Relaxed structures from a DFT study of CH3CC adsorbed on Ni(111)

They can include metastable forms and reference structures, such as a clean host or a free molecule. Learned potentials proposed many of the starting structures, and made any amorphous part.

A slab (C3H3Ni64, net moment 38.7 μB), relaxed in rev-vdW-DF2 with the first 32 atoms held:
70
Lattice="9.8909 0 0 -4.9455 8.5658 0 0 0 22.5" pbc="T T F"
Ni 0 0 6
Ni 2.473 0 6
Ni 4.946 0 6
Ni 7.418 0 6
Ni -1.236 2.141 6
Ni 1.236 2.141 6
Ni 3.709 2.141 6
Ni 6.182 2.141 6
Ni -2.473 4.283 6
Ni 0 4.283 6
Ni 2.473 4.283 6
Ni 4.946 4.283 6
Ni -3.709 6.424 6
Ni -1.236 6.424 6
Ni 1.236 6.424 6
Ni 3.709 6.424 6
Ni 0 1.428 8.019
Ni 2.473 1.428 8.019
Ni 4.946 1.428 8.019
Ni 7.418 1.428 8.019
Ni -1.236 3.569 8.019
Ni 1.236 3.569 8.019
Ni 3.709 3.569 8.019
Ni 6.182 3.569 8.019
Ni -2.473 5.71 8.019
Ni 0 5.71 8.019
Ni 2.473 5.71 8.019
Ni 4.946 5.71 8.019
Ni -3.709 7.852 8.019
Ni -1.236 7.852 8.019
Ni 1.236 7.852 8.019
Ni 3.709 7.852 8.019
Ni 1.244 0.717 10.027
Ni 3.725 0.699 10.047
Ni 6.175 0.698 10.047
Ni 8.657 0.717 10.027
Ni 2.482 2.845 10.029
Ni 4.951 2.846 10.03
Ni 7.421 2.846 10.028
Ni 0.006 2.873 10.048
Ni -1.23 4.99 10.035
Ni 1.242 4.989 10.036
Ni 3.715 4.993 10.027
Ni 6.188 4.994 10.028
Ni -2.467 7.133 10.033
Ni 0.005 7.129 10.023
Ni 2.478 7.132 10.031
Ni 4.951 7.142 10.023
Ni 0.007 0.009 12.025
Ni 2.445 0.017 12.022
Ni 7.46 0.015 12.022
Ni 3.719 2.13 12.029
Ni 6.188 2.129 12.029
Ni -1.225 2.151 12.027
Ni 1.241 2.152 12.027
Ni 2.521 4.245 12.024
Ni 7.388 4.245 12.023
Ni 4.954 4.266 12.031
Ni 3.755 6.418 12.022
Ni 6.152 6.422 12.022
Ni 4.953 0.002 12.145
Ni 0.01 4.308 12.13
Ni -1.345 6.381 12.061
Ni 1.363 6.381 12.058
C 0.01 7.095 13.198
C 0.008 5.775 13.548
H -0.015 4.009 14.82
C 0.006 5.105 14.895
H 0.911 5.398 15.449
H -0.877 5.433 15.464

A slab (C3H3Ni64, net moment 38.6 μB), relaxed in rev-vdW-DF2 with the first 32 atoms held:
70
Lattice="9.8909 0 0 -4.9455 8.5658 0 0 0 22.5" pbc="T T F"
Ni 0 0 6
Ni 2.473 0 6
Ni 4.946 0 6
Ni 7.418 0 6
Ni -1.236 2.141 6
Ni 1.236 2.141 6
Ni 3.709 2.141 6
Ni 6.182 2.141 6
Ni -2.473 4.283 6
Ni 0 4.283 6
Ni 2.473 4.283 6
Ni 4.946 4.283 6
Ni -3.709 6.424 6
Ni -1.236 6.424 6
Ni 1.236 6.424 6
Ni 3.709 6.424 6
Ni 0 1.428 8.019
Ni 2.473 1.428 8.019
Ni 4.946 1.428 8.019
Ni 7.418 1.428 8.019
Ni -1.236 3.569 8.019
Ni 1.236 3.569 8.019
Ni 3.709 3.569 8.019
Ni 6.182 3.569 8.019
Ni -2.473 5.71 8.019
Ni 0 5.71 8.019
Ni 2.473 5.71 8.019
Ni 4.946 5.71 8.019
Ni -3.709 7.852 8.019
Ni -1.236 7.852 8.019
Ni 1.236 7.852 8.019
Ni 3.709 7.852 8.019
Ni 1.233 0.707 10.024
Ni 3.711 0.715 10.023
Ni 6.184 0.708 10.04
Ni -0.003 2.848 10.025
Ni 2.473 2.849 10.021
Ni 4.952 2.851 10.03
Ni 7.426 2.854 10.031
Ni -1.223 5.01 10.046
Ni 1.245 4.989 10.023
Ni 3.715 4.995 10.03
Ni 6.193 4.997 10.031
Ni -2.451 7.133 10.046
Ni 0.009 7.138 10.026
Ni 2.477 7.133 10.041
Ni 4.955 7.135 10.032
Ni 8.638 0.697 10.056
Ni 2.442 0.018 12.019
Ni -1.229 2.14 12.029
Ni 1.237 2.134 12.025
Ni 3.7 2.163 12.018
Ni 6.194 2.18 12.027
Ni 0.008 4.235 12.019
Ni -2.453 4.295 12.029
Ni 2.497 4.253 12.019
Ni 4.966 4.285 12.029
Ni -3.681 6.421 12.03
Ni 3.757 6.402 12.028
Ni -4.935 8.559 12.029
Ni 7.453 0.011 12.14
Ni 4.871 0.067 12.064
Ni 1.262 6.313 12.065
Ni -1.194 6.442 12.138
C 1.248 7.846 13.212
C 0.108 7.192 13.565
H -1.443 6.319 14.817
C -0.488 6.852 14.903
H 0.216 6.218 15.464
H -0.657 7.779 15.473
